Relaxed surfaces of SrRuO3 (C2/c)

Miller indices refer to the conventional cell with roughly a = 5.6 Å, b = 9.6 Å, c = 13.9 Å, beta = 92.5°. A slab's termination, or an adsorbate's site, needn't be the most stable one. Unless it was free, the lattice is the bulk crystal's, which may come from another functional.

A (11-3) slab (54 O, 18 Ru and 18 Sr atoms, net moment 10.6 μB), relaxed in r2SCAN with the first 35 atoms held:
90
Lattice="5.5664 0 0 2.5135 19.6233 0 0 0 25.6922" pbc="T T F"
O 1.151 7.666 10.774
O 3.908 7.558 10.938
O 4.345 1.546 11.132
O 6.526 18.37 11.13
Ru 0 0 11.254
O 1.554 1.253 11.378
O 3.735 18.077 11.375
O 4.171 12.065 11.57
Ru 5.318 16.925 11.647
O 6.929 11.957 11.733
O 6.753 15.578 12.117
Sr 2.624 5.803 12.153
Ru 5.397 7.709 12.245
O 5.371 9.663 12.237
O 5.461 5.703 12.336
O 4.109 15.443 12.264
Sr 5.555 3.2 12.611
O 2.927 3.394 12.714
Sr 2.644 9.483 12.776
Ru 5.452 11.522 12.969
O 5.464 0.027 13.224
Sr 2.694 13.561 13.162
Sr 2.836 0.221 13.326
O 5.443 17.341 13.601
O 1.229 7.602 13.673
O 5.533 13.381 13.701
Ru 5.508 15.335 13.692
O 4.151 7.466 13.821
Sr 2.714 17.241 13.784
O 3.975 11.087 14.204
Ru 5.586 6.119 14.29
O 6.733 10.979 14.368
O 1.271 2.168 14.56
O 1.603 4.967 14.562
Ru 2.825 3.421 14.684
O 7.033 14.779 7.442
O 4.27 14.629 7.792
Ru 5.652 15.88 7.95
O 6.385 17.516 7.962
O 4.436 4.333 8.101
Ru 2.744 13.582 8.172
O 1.331 8.489 8.25
O 4.119 8.435 8.384
O 6.957 12.2 8.82
O 2.673 2.238 8.867
Sr 5.567 2.337 8.932
Sr 5.483 6.46 8.941
O 4.001 12.132 8.855
Ru 2.87 4.267 9.048
O 2.558 6.136 9.022
Sr 5.253 19.335 9.303
O 2.684 19.545 9.338
Ru 2.665 8.153 9.424
Sr 5.496 10.15 9.469
O 4.928 16.319 9.725
Sr 2.471 16.536 9.946
O 2.657 13.978 10.074
Ru 2.69 11.903 10.246
O 1.23 3.977 10.337
O 2.668 9.962 10.265
Sr 5.435 13.784 10.35
Ru 2.741 2.728 10.822
O 4.376 4.605 14.719
O 3.977 1.814 14.858
O 6.957 15.454 14.928
O 4.154 15.35 15.027
Ru 5.648 0.677 15.121
Sr 5.47 9.158 15.487
O 4.131 19.066 15.609
Ru 2.662 11.093 15.678
O 2.621 13.068 15.651
O 2.697 9.008 15.753
Sr 2.852 6.523 16.037
O 5.612 6.609 16.134
Sr 5.469 12.897 16.38
Sr 5.724 3.642 16.459
Ru 2.676 14.865 16.454
O 2.701 3.587 16.64
O 2.784 16.894 16.813
Sr 5.417 16.601 16.928
Ru 2.483 18.771 16.878
Sr 2.844 1.081 17.01
O 0.171 1.185 17.081
O 4.053 10.894 17.089
O 1.396 10.875 17.185
O 6.795 14.629 17.513
Ru 2.75 9.557 17.65
O 4.041 14.553 17.596
O 6.482 18.689 17.831
O 2.823 7.953 18.308

A (021) slab (54 O, 18 Ru and 18 Sr atoms, net moment 0.3 μB), relaxed in r2SCAN with the first 30 atoms held:
90
Lattice="5.6076 0 0 2.0223 14.7024 0 0 0 28.4182" pbc="T T F"
O 5.861 3.75 12.244
Sr 2.777 3.847 12.352
Ru 5.217 9.71 12.654
Sr 5.635 0.871 12.957
O 2.55 0.968 13.065
O 4.963 8.084 13.744
O 6.84 10.187 13.721
Sr 5.021 13.031 13.679
O 4.088 5.419 13.82
Sr 2.44 7.941 13.769
O 2.218 12.988 13.804
O 4.047 10.745 13.86
O 1.129 5.798 13.951
Ru 5.6 4.153 14.162
O 4.427 2.607 14.382
O 1.634 3.132 14.619
Ru 2.804 1.573 14.927
Ru 2.406 11.266 14.85
Ru 5.224 6.582 15.003
O 3.973 0.014 15.234
O 1.181 0.539 15.471
Ru 2.03 13.695 15.691
O 6.501 12.05 15.902
O 5.412 4.86 16.049
O 3.582 7.103 15.993
O 3.542 12.429 16.033
O 6.398 7.661 16.132
O 2.667 9.764 16.109
Sr 5.19 9.907 16.084
Sr 2.608 4.817 16.174
O 2.978 4.995 7.823
Sr 5.546 5.225 8.073
O 5.428 2.556 8.516
Ru 2.539 11.263 8.612
Sr 2.877 2.586 8.691
O 4.267 11.761 8.76
O 6.798 12.437 8.904
O 2.185 9.524 9.015
O 2.967 0.014 9.205
Sr 0.026 0.045 9.328
O 1.187 6.916 9.27
O 3.989 7.309 9.329
Sr 5.246 9.386 9.482
Ru 2.768 5.741 9.564
O 1.569 4.195 9.941
O 4.393 4.675 10.13
Ru 5.253 12.842 10.118
Ru 5.599 3.123 10.414
Ru 2.435 8.073 10.369
O 1.165 1.586 10.749
O 3.996 2.099 10.941
Ru 2.804 0.518 11.139
O 3.725 13.545 11.245
O 5.555 11.24 11.395
O 6.349 13.98 11.431
O 2.641 6.408 11.483
O 6.436 8.61 11.49
O 3.626 9.256 11.493
Sr 5.418 6.359 11.653
Sr 2.387 11.487 11.74
O 3.075 2.154 16.793
Sr 5.565 2.323 16.905
Ru 2.404 8.151 17.165
Sr 4.815 14.029 17.454
O 7.254 13.982 17.623
O 4.01 8.629 18.243
O 2.161 6.496 18.255
O 4.991 11.51 18.327
O 1.295 3.781 18.39
O 6.847 9.21 18.369
Sr 2.224 11.482 18.358
O 3.923 4.162 18.478
Sr 5.239 6.47 18.452
Ru 2.778 2.494 18.735
O 1.547 1.068 18.886
O 4.483 1.59 19.198
Ru 7.618 14.647 19.444
Ru 5.197 9.715 19.453
Ru 2.435 5.035 19.614
O 3.34 13.312 19.888
Ru 4.901 12.281 20.126
O 6.155 13.704 20.163
O 3.701 10.518 20.328
Sr 5.264 3.588 20.526
O 0.955 5.63 20.521
O 3.695 5.984 20.538
Sr 2.434 8.217 20.486
O 5.473 8.266 20.508
O 6.305 10.952 20.454
O 2.607 3.304 20.555

A (111) slab (54 O, 18 Ru and 18 Sr atoms, net moment 1.6 μB), relaxed in r2SCAN with the first 30 atoms held:
90
Lattice="5.5664 0 0 2.3483 14.9499 0 0 0 28.4023" pbc="T T F"
Sr 2.529 10.79 12.202
O 5.368 10.225 12.251
Ru 2.742 1.788 12.505
Sr 5.303 7.737 12.808
O 2.464 8.302 12.759
O 4.988 14.941 13.312
Sr 2.36 14.924 13.531
O 3.944 12.362 13.572
O 6.588 12.551 13.638
O 4.296 2.172 13.704
O 5.379 4.849 13.667
Sr 2.542 5.057 13.686
O 1.521 2.514 13.876
Ru 5.343 11.008 14.04
O 4.022 9.676 14.665
O 6.831 9.869 14.699
Ru 5.153 13.517 14.687
Ru 5.503 3.222 14.825
O 3.826 6.87 14.814
O 6.634 7.063 14.848
Ru 2.545 8.369 14.756
Ru 5.314 5.73 15.472
O 3.57 14.224 15.636
Sr 2.548 11.681 15.827
O 5.278 11.889 15.846
O 6.361 14.566 15.808
O 4.068 4.187 15.875
O 1.146 4.377 15.94
Sr 2.731 1.814 15.981
O 5.669 1.797 16.2
O 2.576 11.955 7.783
Sr 5.209 12.268 7.992
O 5.25 9.779 8.311
Ru 5.64 3.361 8.542
Sr 2.388 9.628 8.528
O 5.357 1.571 8.636
O 1.789 3.852 8.853
O 4.335 4.531 9.006
O 2.533 6.753 9.098
O 6.54 14.02 9.123
O 3.816 14.231 9.137
Sr 2.737 1.368 9.156
Sr 5.184 6.905 9.259
Ru 2.495 12.772 9.505
Ru 5.536 0.202 10.138
O 6.802 11.315 10.097
O 4.054 11.633 10.129
Ru 2.77 4.987 10.162
Ru 5.264 10.067 10.271
O 6.476 8.545 10.425
O 3.727 8.871 10.421
Ru 2.461 7.444 10.973
O 4.012 1.04 11.156
O 1.24 1.392 11.21
O 1.272 5.85 11.264
O 3.918 6.167 11.375
Sr 5.288 13.388 11.398
O 2.448 13.579 11.368
Sr 5.479 3.544 11.627
O 2.932 3.564 11.646
Sr 5.321 9.078 16.729
O 2.574 8.422 16.76
Ru 0.005 0.007 16.988
O 5.114 6.617 17.207
Sr 2.568 5.958 17.304
O 2.25 13.121 17.797
O 2.698 3.118 18.114
O 3.778 10.69 18.081
Sr 5.235 13.245 18.106
O 1.567 0.391 18.171
O 6.707 10.475 18.199
Sr 5.38 3.219 18.311
O 4.393 0.697 18.424
Ru 2.593 9.122 18.604
Ru 5.386 6.592 19.112
O 1.361 7.757 19.169
O 4.24 8.22 19.164
Ru 2.418 11.738 19.232
Ru 2.775 1.442 19.41
O 1.05 5.116 19.375
O 3.854 5.383 19.406
Ru 2.565 3.991 19.821
O 3.779 12.617 20.106
O 1.321 2.416 20.222
Sr 5.202 10.368 20.237
O 6.606 12.516 20.175
O 2.554 10.11 20.328
O 3.922 2.681 20.367
Sr 2.447 14.78 20.402
O 2.851 0.09 20.602

A (11-1) slab (54 O, 18 Ru and 18 Sr atoms, net moment 4.1 μB), relaxed in r2SCAN with the first 39 atoms held:
90
Lattice="5.5664 0 0 2.4309 14.5058 0 0 0 29.8129" pbc="T T F"
O 3.971 4.162 11.989
Sr 2.631 11.21 12.006
O 1.327 3.972 12.055
Sr 5.385 6.244 12.088
O 6.913 9.089 12.247
O 4.105 8.917 12.34
O 2.328 13.598 12.651
Sr 5.267 13.72 12.833
Ru 2.628 7.949 13.223
Sr 5.555 2.178 13.612
O 2.927 2.3 13.794
O 6.717 6.981 14.105
O 3.908 6.809 14.198
Sr 2.624 4.688 14.439
Sr 5.436 9.654 14.357
O 3.929 11.926 14.39
O 6.851 11.737 14.456
O 5.461 4.513 14.553
Ru 2.494 13.334 14.613
O 2.709 9.241 14.747
O 1.271 0.347 14.841
O 6.477 14.478 14.918
Ru 5.397 6.324 15.422
Ru 2.825 1.392 15.542
Ru 2.683 10.966 15.663
O 4.378 2.438 16.244
O 1.603 2.812 16.167
O 5.371 8.049 16.338
Ru 5.586 3.956 16.472
O 2.619 12.777 16.532
O 1.229 5.554 16.629
Sr 5.456 12.603 16.646
O 4.151 5.365 16.695
Sr 2.644 7.636 16.728
O 4.171 10.481 16.887
O 6.929 10.309 16.98
O 2.722 0.484 17.291
Sr 5.66 0.607 17.473
Ru 5.452 9.341 17.862
O 6.711 7.607 7.88
Ru 5.667 6.595 8.866
O 5.705 0.957 9.198
Sr 2.696 0.694 9.284
O 1.239 5.206 9.356
O 4.138 5.535 9.65
Sr 2.587 8.413 9.735
O 6.674 10.466 9.822
O 2.759 3.041 9.898
O 3.999 10.431 9.89
Sr 5.431 3.23 10.029
O 5.03 7.933 10.061
Ru 5.312 11.881 10.099
O 6.548 13.38 10.136
O 3.875 13.232 10.265
Ru 2.658 4.923 10.67
Ru 2.466 14.483 10.832
Ru 5.399 9.612 11.018
O 4.279 1.314 11.535
O 2.397 6.696 11.628
O 1.482 1.082 11.652
Ru 2.768 2.566 11.849
O 5.438 11.424 11.968
Sr 2.818 3.491 18.253
O 5.701 3.672 18.427
O 3.995 8.333 18.698
O 6.745 8.155 18.797
Sr 2.682 11.009 18.959
O 6.696 13.269 19.026
O 4.136 13.062 19.093
O 2.758 5.856 19.173
Sr 5.497 6.025 19.169
Ru 2.879 0.142 19.283
O 5.534 10.55 19.402
O 4.12 1.69 19.536
O 1.326 1.373 19.569
Ru 2.688 7.765 20.057
Ru 5.638 2.79 20.283
Ru 5.459 12.316 20.467
O 1.61 3.848 20.854
O 4.317 4.108 20.93
O 2.61 9.401 20.903
Ru 2.844 5.373 21.035
Sr 2.598 14.112 21.003
O 1.452 6.797 21.239
O 4.084 6.973 21.172
Sr 5.56 8.995 21.293
O 5.377 14.194 21.283
Sr 2.971 2.066 21.819
O 5.557 1.791 21.934
O 5.461 11.372 21.955

A (100) slab (72 O, 24 Ru and 24 Sr atoms), relaxed in r2SCAN:
120
Lattice="9.6175 0 0 0 13.9157 0 0 0 26.4642" pbc="T T F"
O 7.268 3.255 7.808
O 2.351 10.213 7.808
O 5.544 0.792 8.055
O 4.074 7.749 8.055
O 0.943 1.377 8.166
O 8.674 8.336 8.167
O 7.82 5.91 8.765
O 1.797 12.866 8.765
O 4.842 3.459 8.946
O 4.776 10.417 8.945
Ru 6.441 4.637 8.975
Ru 3.177 11.595 8.975
Ru 0.161 0.025 9.144
Sr 3.282 1.217 9.102
Ru 6.374 2.079 9.059
Sr 9.378 3.239 9.143
Ru 9.457 6.983 9.145
Sr 6.336 8.176 9.102
Ru 3.244 9.037 9.059
Sr 0.24 10.198 9.143
Sr 3.188 5.704 9.163
Sr 6.429 12.662 9.163
O 7.994 0.973 9.414
O 1.623 7.931 9.415
O 0.729 5.375 9.933
O 8.889 12.334 9.933
O 4.147 12.96 10.15
O 5.47 6.003 10.15
O 2.31 3.171 10.393
O 7.088 3.563 10.416
O 7.307 10.128 10.394
O 2.531 10.521 10.417
O 5.576 1.291 10.759
O 4.042 8.249 10.76
O 0.584 0.605 10.93
O 9.033 7.561 10.93
O 3.129 5.73 11.615
O 6.488 12.688 11.615
Ru 1.525 4.53 11.653
Ru 8.092 11.489 11.653
Sr 4.697 3.304 11.843
O 9.587 3.258 11.764
Ru 4.812 6.788 11.845
O 0.03 10.216 11.763
Sr 4.92 10.262 11.843
Ru 4.806 13.746 11.845
Ru 1.546 2.027 11.9
Sr 7.967 5.442 11.881
Ru 8.072 8.984 11.901
Sr 1.651 12.4 11.881
O 3.144 0.875 12.029
Sr 7.912 1.083 11.983
O 6.474 7.833 12.029
Sr 1.706 8.041 11.983
O 5.608 5.317 12.887
O 4.009 12.275 12.887
O 0.727 5.808 12.974
O 8.89 12.766 12.974
O 2.352 3.417 13.121
O 7.268 10.375 13.121
O 7.158 3.069 13.343
O 2.457 10.026 13.344
O 5.536 0.677 13.49
O 4.081 7.636 13.49
O 0.8 1.168 13.577
O 8.819 8.126 13.577
O 7.952 5.61 14.435
O 1.665 12.568 14.436
Sr 3.103 5.403 14.481
Sr 6.514 12.36 14.481
Sr 3.158 1.043 14.583
Sr 9.506 3.181 14.621
Ru 6.355 4.46 14.564
Ru 9.615 6.655 14.619
Sr 6.459 8.002 14.583
Sr 0.111 10.14 14.621
Ru 3.262 11.417 14.564
Ru 0.003 13.613 14.619
O 4.779 3.228 14.701
O 4.839 10.185 14.701
O 7.938 0.756 14.849
Ru 6.334 1.955 14.811
O 1.68 7.713 14.85
Ru 3.284 8.913 14.811
O 5.393 5.882 15.534
O 4.225 12.839 15.535
O 0.767 5.194 15.705
O 8.85 12.152 15.705
O 2.278 2.923 16.048
O 7.339 9.881 16.048
O 7.119 3.315 16.07
O 2.498 10.273 16.071
O 0.662 0.483 16.315
O 8.956 7.441 16.314
O 5.538 1.11 16.531
O 4.08 8.068 16.532
O 3.186 5.512 17.049
O 6.432 12.471 17.05
Sr 7.997 0.781 17.302
Sr 4.569 3.245 17.322
Ru 4.97 6.46 17.32
Sr 1.621 7.739 17.302
Sr 5.048 10.204 17.321
Ru 4.648 13.419 17.32
Ru 1.565 4.406 17.405
Sr 8.091 5.267 17.363
Ru 8.052 11.364 17.405
Sr 1.527 12.226 17.363
Ru 1.632 1.849 17.489
O 0.033 3.026 17.519
Ru 7.985 8.806 17.489
O 9.584 9.984 17.518
O 3.011 0.577 17.699
O 6.607 7.534 17.699
O 5.752 5.107 18.297
O 3.866 12.066 18.298
O 0.734 5.694 18.409
O 8.882 12.652 18.409
O 2.458 3.23 18.656
O 7.159 10.188 18.656

A (012) slab (72 O, 24 Ru and 24 Sr atoms, net moment 5 μB), relaxed in r2SCAN with the first 46 atoms held:
120
Lattice="5.6076 0 0 -0.7815 23.728 0 0 0 26.4566" pbc="T T F"
O 0.388 22.275 11.177
Sr 2.44 9.776 11.717
Ru -0.398 15.774 11.696
O 3.203 22.569 11.671
Ru 0 0 11.82
O -0.195 5.944 11.812
O 4.963 9.907 11.778
Ru -0.391 11.864 11.82
O -0.586 17.784 11.829
Sr 2.218 17.892 11.751
Sr 2.608 5.836 11.889
Ru 5.224 7.954 11.945
O -0.137 13.821 11.863
Sr 2.386 13.952 11.924
O 1.623 1.159 11.969
O 4.438 1.453 12.464
Sr 4.853 20.388 12.621
Ru 2.797 2.551 12.678
O 1.768 20.405 12.765
O 1.232 11.641 12.968
O 3.698 15.812 13.007
O 1.284 3.784 13.125
O 3.582 7.811 13.055
O 0.738 16.046 13.331
O 3.932 4.018 13.45
O 4.047 12.018 13.402
O 0.79 8.189 13.489
O -0.528 23.153 13.692
Ru 4.833 17.279 13.779
Sr 1.995 23.17 13.836
O 3.192 18.377 13.993
Sr 5.244 5.877 14.532
Ru 2.406 11.876 14.512
O 0.4 18.671 14.487
O 2.608 2.046 14.628
O 2.159 6.009 14.594
Ru 2.413 7.966 14.636
O 2.218 13.886 14.645
Sr 5.021 13.993 14.567
Ru 2.022 19.83 14.636
Sr 5.412 1.938 14.705
O 2.667 9.923 14.679
Sr 5.19 10.054 14.74
Ru 2.42 4.056 14.761
O 3.645 20.989 14.785
O 0.853 21.282 15.28
O 4.069 19.717 7.798
O 1.307 0.175 7.89
O 0.78 15.909 8.011
O 0.017 7.506 8.123
O 4.149 11.819 8.085
O 1.499 2.956 8.309
Sr 2.605 7.51 8.44
Ru 0.255 1.546 8.469
O 2.278 13.764 8.855
Ru 2.621 19.707 8.892
Sr -0.481 21.797 8.853
O 4.243 2.508 9.009
Ru 2.88 3.918 9.032
O 2.496 9.93 8.998
Sr -0.278 13.774 8.971
Ru 2.632 11.836 9.136
Ru 2.285 15.764 9.05
O 2.394 21.741 9.077
O 4.314 5.197 9.208
Sr -0.297 9.81 9.159
O 2.668 17.708 9.151
Sr -0.426 17.804 9.157
O 1.594 5.528 9.447
Ru -0.05 6.512 9.729
O 5.281 0.313 9.871
Sr 2.869 0.503 9.862
O 0.903 19.763 10.021
O 4.035 15.555 10.073
O 0.815 11.779 10.168
O 4.058 7.735 10.349
O 1.1 7.932 10.593
O 3.529 19.905 10.573
O 1.331 15.85 10.709
O 3.498 12.043 10.801
O 2.624 3.555 10.927
Ru 2.033 21.185 10.953
Sr -0.073 3.463 11.118
Sr 2.095 16.367 15.339
O 5.005 16.275 15.53
Ru 4.816 22.373 15.503
O 0.691 3.98 15.747
O 4.132 7.787 15.656
O 0.922 11.898 15.863
O 3.32 23.653 15.884
O 3.572 12.095 16.108
O 1.207 8.051 16.289
O 1.119 0.067 16.436
O 3.595 4.274 16.383
Sr 4.76 19.327 16.595
O 2.349 19.517 16.586
Ru 2.072 13.318 16.727
O 0.428 14.302 17.009
O 3.316 14.632 17.248
Sr 2.449 2.026 17.299
O 4.962 2.122 17.306
Ru 4.998 7.994 17.321
Sr 2.319 10.02 17.298
Ru 5.345 4.065 17.406
Ru 4.75 15.912 17.424
O 3.387 17.322 17.448
O 4.455 21.817 17.38
Sr 2.3 6.056 17.485
O 5.134 9.9 17.458
Ru 5.009 0.123 17.565
O 5.352 6.066 17.602
Sr 1.722 21.761 17.604
Sr 5.025 12.32 18.016
Ru 1.767 18.284 17.987
O 0.523 16.873 18.148
O 2.006 12.323 18.334
O 1.243 3.921 18.446
O 3.481 8.011 18.372
O 0.715 19.655 18.566
O 3.561 0.113 18.659

A (023) slab (72 O, 24 Ru and 24 Sr atoms, net moment 5.2 μB), relaxed in r2SCAN with the first 51 atoms held:
120
Lattice="5.6076 0 0 2.0223 20.0288 0 0 0 29.6269" pbc="T T F"
Sr 2.218 17.704 11.912
O 5.021 17.609 12.004
O 1.129 7.671 12.208
Ru 5.21 15.6 12.155
Sr 2.831 0.269 12.422
O 5.354 0.306 12.562
O 5.471 13.69 12.595
Sr 2.386 13.829 12.637
Ru 5.217 11.746 12.828
Sr 2.44 9.664 13.018
O 3.058 3.158 13.093
O 4.963 9.802 13.061
Sr 5.581 3.195 13.233
O 3.698 15.821 13.447
Ru 5.224 7.892 13.501
Sr 2.608 5.788 13.743
O 5.412 5.884 13.651
O 6.345 16.099 13.736
O 1.232 11.687 13.995
Ru 4.833 17.383 14.006
O 3.192 18.5 14.063
O 4.047 12.121 14.372
Ru 0 0 14.496
O 1.623 1.168 14.48
O 6.007 18.86 14.511
O 3.582 7.907 14.62
O 4.438 1.529 14.929
Ru 2.797 2.646 14.985
O 6.398 8.342 14.996
Sr 5.021 14.241 15.248
O 1.284 3.93 15.255
O 2.218 14.145 15.34
O 3.932 4.207 15.544
Ru 2.406 12.136 15.49
Sr 2.049 16.834 15.758
O 2.667 10.226 15.93
O 4.572 16.871 15.898
Sr 5.19 10.365 15.973
Ru 2.413 8.283 16.163
Sr 5.244 6.2 16.354
O 2.159 6.339 16.397
O 2.276 19.723 16.429
Sr 4.799 19.76 16.569
Ru 2.42 4.429 16.836
O 6.501 12.358 16.783
O 2.608 2.42 16.987
Sr 5.412 2.325 17.079
O 3.542 12.635 17.071
O 4.036 8.223 17.331
Ru 2.03 13.919 17.341
O 5.995 15.036 17.398
O 3.956 19.004 7.708
O 6.374 15.219 8.497
Sr 2.864 1.119 8.732
O 0.24 1.211 8.659
Ru 2.523 19.153 8.829
O 2.595 3.764 9.203
O 4.163 11.135 9.157
Sr 5.122 17.265 9.341
Sr 5.698 3.771 9.402
O 2.622 17.213 9.391
Ru 2.273 15.224 9.541
O 2.283 13.203 9.644
O 5.67 6.602 9.762
Sr 5.323 13.219 9.764
O 6.407 19.337 9.912
Sr 2.624 6.728 10.119
Ru 2.63 11.301 10.173
O 2.448 9.402 10.253
O 3.546 19.58 10.407
Sr 5.348 9.261 10.474
Ru 5.575 0.805 10.624
O 4.034 15.18 10.562
O 3.926 1.922 10.749
Ru 2.778 3.461 11.133
O 1.164 2.311 11.182
O 4.351 4.64 11.208
O 6.419 11.39 11.205
O 6.943 15.539 11.183
O 1.588 5.008 11.552
Ru 5.538 6.169 11.644
O 3.496 11.777 11.789
O 4.028 7.465 11.93
O 1.243 8.602 17.724
O 6.456 17.77 17.72
O 0.678 4.464 17.796
Ru 4.852 16.603 17.838
O 3.276 15.359 17.957
O 3.67 18.129 18.306
Ru 2.007 19.226 18.347
O 3.565 4.892 18.441
O 4.082 0.504 18.542
Sr 2.245 10.657 18.703
O 4.983 10.656 18.702
Ru 5.174 8.629 18.863
Sr 4.891 13.308 19.007
O 1.131 0.728 19.081
O 1.79 13.087 19.159
O 5.418 6.756 19.275
Ru 5.359 4.8 19.432
Sr 2.357 6.951 19.441
Sr 2.459 2.8 19.642
O 4.967 2.879 19.622
O 5.265 16.539 19.799
Sr 2.048 16.401 19.869
O 3.695 8.965 20.057
Ru 5.021 0.93 20.166
O 6.297 9.256 20.323
O 7.248 18.922 20.287
O 1.25 4.821 20.491
Sr 4.576 18.953 20.49
Ru 4.89 10.604 20.667
O 3.32 11.639 20.911
Ru 1.986 13.068 21.111
O 6.323 14.512 21.188
O 3.589 1.112 21.265
O 6.154 11.813 21.33
Ru 4.679 15.56 21.371
O 3.43 14.206 21.584
O 3.634 16.992 21.757

A (130) slab (72 O, 24 Ru and 24 Sr atoms, net moment 1.7 μB), relaxed in r2SCAN with the first 48 atoms held:
120
Lattice="9.6889 0 0 -0.6784 13.8992 0 0 0 26.5026" pbc="T T F"
O 1.073 5.581 11.707
Ru 2.878 4.761 11.835
O 4.453 10.226 11.806
Sr -0.45 10.427 11.758
Ru 5.805 11.712 11.771
Sr 2.589 12.593 11.812
O 7.179 13.102 11.773
Ru 0 0 11.86
O 1.832 0.797 11.948
Sr 6.421 1.306 11.909
Ru 3.205 2.187 11.95
O 4.557 3.674 11.915
Sr 6.129 5.642 11.863
Ru -0.339 6.95 11.86
Sr 2.881 8.257 11.858
Ru 6.132 9.138 11.886
Sr 9.461 3.472 11.963
O 7.937 8.318 12.013
O 8.354 5.735 13.057
O 3.543 6.116 13.075
O 6.752 10.589 13.131
O -0.061 12.492 13.097
O 4.744 12.683 13.128
O 2.272 3.436 13.239
O 1.918 10.385 13.264
O 9.134 1.139 13.375
O 4.25 1.33 13.406
O 7.126 3.232 13.372
O 0.646 7.706 13.427
O 5.524 8.086 13.446
O 5.942 5.503 14.489
Sr 4.418 10.35 14.54
Ru 7.747 4.683 14.617
Sr 1.308 5.564 14.645
Ru 4.529 6.872 14.642
Sr 7.75 8.18 14.64
O -0.367 10.148 14.588
Ru 0.985 11.635 14.553
Sr 7.457 12.515 14.594
O 2.358 13.024 14.555
Ru 4.19 13.822 14.642
O 6.7 0.72 14.73
Sr 1.601 1.229 14.691
Ru 8.073 2.109 14.732
Sr 4.64 3.394 14.745
O 9.425 3.596 14.697
Ru 1.311 9.061 14.668
O 3.116 8.241 14.795
O 2.024 10.422 7.812
O 7.047 3.4 7.866
O 8.935 1.036 8.024
O 0.374 7.83 8.067
O 3.863 1.603 8.195
O 5.461 8.472 8.168
O 6.078 5.868 8.794
O 2.263 13.132 8.85
Ru 7.716 4.847 9.027
Ru 1.214 9.147 9.027
O -0.413 10.382 8.961
Ru 1.058 11.694 9.004
Ru 4.647 0.234 9.132
Ru 8.027 2.258 9.064
O 9.412 3.725 9.059
Ru 4.644 7.118 9.141
Sr 7.749 8.395 9.098
Sr 4.189 10.344 9.109
Sr 1.452 1.36 9.185
Sr 1.207 5.828 9.249
Sr 4.863 3.538 9.256
O 2.924 8.162 9.328
Sr 7.317 12.909 9.253
O 6.491 1.042 9.355
O 3.606 5.64 10.107
O 4.811 12.528 10.08
O 8.459 6.268 10.231
O -0.134 12.863 10.239
O 6.728 10.47 10.437
O 1.885 10.668 10.391
O 2.285 3.312 10.548
O 7.17 3.637 10.468
O 8.99 1.44 10.672
O 5.269 7.701 10.848
O 0.618 8.259 10.755
O 4.29 0.943 10.872
O -0.1 12.879 15.631
O 3.571 5.562 15.747
O 8.61 6.121 15.655
O 4.889 12.381 15.831
O 6.708 10.184 16.035
O 1.904 10.509 15.955
O 2.304 3.154 16.112
O 7.15 3.352 16.065
O 4.324 0.958 16.263
O 5.42 7.554 16.272
O 9.068 1.294 16.423
O 0.584 8.181 16.396
O 7.388 12.779 17.148
Sr 6.562 0.913 17.249
O 1.265 5.659 17.175
Sr 9.015 10.284 17.246
Sr 2.983 7.994 17.253
Sr 2.737 12.462 17.318
Sr 0 3.477 17.393
Sr 6.129 5.426 17.405
Ru 9.235 6.704 17.362
O 4.467 10.096 17.443
Ru 5.851 11.563 17.439
Ru -0.457 13.588 17.371
Ru 3.132 2.128 17.499
O 4.602 3.44 17.542
Ru 2.976 4.675 17.476
Ru 6.163 8.975 17.475
O 1.927 0.689 17.653
O 7.801 7.954 17.709
O 8.418 5.35 18.334
O 0.326 12.219 18.307
O 3.816 5.991 18.435
O 4.943 12.785 18.478
O 6.831 10.421 18.636
O 2.166 3.4 18.69

A (111) slab (54 O, 18 Ru and 18 Sr atoms, net moment 3.4 μB), relaxed in r2SCAN with the first 35 atoms held:
90
Lattice="5.5664 0 0 2.3483 14.9499 0 0 0 29.2092" pbc="T T F"
O 5.451 6.648 11.948
Sr 2.612 7.213 11.899
Ru 5.173 13.161 12.202
Sr 5.385 4.16 12.505
O 2.547 4.725 12.456
O 5.07 11.364 13.009
Sr 2.442 11.347 13.228
O 4.027 8.785 13.269
O 6.671 8.974 13.334
O 5.461 1.272 13.364
Sr 2.624 1.48 13.383
O 6.726 13.545 13.401
O 3.951 13.887 13.573
Ru 5.425 7.431 13.737
O 4.105 6.099 14.362
O 1.347 6.292 14.396
Ru 5.236 9.94 14.384
O 3.908 3.293 14.51
O 1.151 3.486 14.544
Ru 2.628 4.792 14.453
Ru 2.368 14.595 14.522
Ru 5.397 2.153 15.169
O 3.652 10.647 15.333
Sr 2.631 8.105 15.523
O 5.36 8.312 15.543
O 6.444 10.989 15.505
O 4.151 0.61 15.572
O 1.229 0.8 15.637
Sr 5.161 13.187 15.678
O 2.534 13.17 15.897
Sr 5.436 5.425 16.401
O 2.709 4.859 16.45
Ru 2.431 11.373 16.704
Sr 2.644 2.371 17.007
O 5.371 2.937 16.958
O 2.383 12.898 8.254
Ru 2.602 14.722 8.362
O 2.023 0.106 8.601
Sr 5.279 12.57 8.589
O 2.658 3.024 8.838
O 4.479 0.862 8.854
O 6.765 10.526 8.852
Sr 5.339 3.258 9.021
O 3.905 10.652 8.981
Ru 2.572 9.209 9.389
O 6.791 7.864 9.788
O 4.009 7.984 9.832
Ru 2.844 1.367 9.895
Ru 2.442 11.662 9.87
O 1.031 5.062 10.037
O 3.949 5.232 9.983
Ru 5.343 6.592 10.059
Ru 2.562 3.965 10.585
O 6.37 12.488 10.775
O 1.333 2.344 10.923
Sr 5.354 9.838 10.973
O 3.608 12.774 11.013
O 3.945 2.62 11.074
O 2.496 10.037 11.127
Sr 7.892 14.927 11.341
O 2.982 0.032 11.4
O 2.339 9.543 17.543
O 3.894 7.169 17.742
O 1.197 6.925 17.848
Sr 5.305 9.681 17.814
O 3.973 11.785 17.927
O 5.109 14.499 17.883
Sr 7.799 14.603 17.868
O 6.79 12.098 18.099
Ru 2.688 5.643 18.23
O 1.528 4.154 18.782
O 4.33 4.676 18.865
Ru 2.502 8.12 18.931
Ru 5.48 3.091 18.976
O 1.045 1.461 19.054
O 3.893 1.882 19.123
Ru 5.213 12.842 19.126
Ru 2.647 0.4 19.712
O 3.863 8.994 19.83
Sr 5.299 6.812 19.906
O 6.698 8.909 19.882
Sr 2.524 11.163 20.028
O 2.616 6.46 20.07
O 3.74 13.807 20.063
O 6.459 14.062 20.128
O 5.328 11.459 20.285
Sr 2.807 3.536 20.719
O 5.504 3.243 20.914
Sr 5.525 0.785 21.223
O 2.54 1.192 21.428
